Relaxed crystal structures

Pr4Co3O10 (P21/c), relaxed in r2SCAN+U:
{"group": "P2_1/a", "cell": {"a": 5.411, "b": 5.531, "c": 14.225, "beta": 100.2}, "sites": [["Co", "2a", 0, 0, 0], ["Co", "4e", 0.1473, 0.0031, 0.2788], ["Pr", "4e", 0.5999, -0.003, 0.1365], ["Pr", "4e", 0.7004, 0.9852, 0.399], ["O", "4e", 0.0593, 0.0712, 0.1343], ["O", "4e", 0.2232, 0.9441, 0.4355], ["O", "4e", 0.1982, 0.2868, 0.9783], ["O", "4e", 0.4029, 0.2525, 0.2977], ["O", "4e", 0.3942, 0.7535, 0.2642]]}

PrCoO3 (Cmcm), relaxed in r2SCAN+U:
{"group": "Cmcm", "cell": {"a": 12.213, "b": 7.051, "c": 10.264}, "sites": [["Pr", "4a", 0, 0, 0], ["Pr", "8e", 0.3324, 0, 0], ["Co", "4c", 0, 0.3903, 0.25], ["Co", "8g", 0.1356, 0.8023, 0.25], ["O", "4c", 0, 0.941, 0.25], ["O", "8f", 0, 0.3236, 0.0795], ["O", "8g", 0.1334, 0.5315, 0.25], ["O", "16h", 0.1718, 0.1616, 0.5815]]}

Pr2CoO4 (Cmce), relaxed in r2SCAN+U:
{"group": "Cmce", "cell": {"a": 5.397, "b": 12.448, "c": 5.679}, "sites": [["Pr", "8f", 0, 0.3625, 0.0172], ["Co", "4a", 0, 0, 0], ["O", "8e", 0.25, 0.0179, 0.25], ["O", "8f", 0, 0.1807, 0.9314]]}
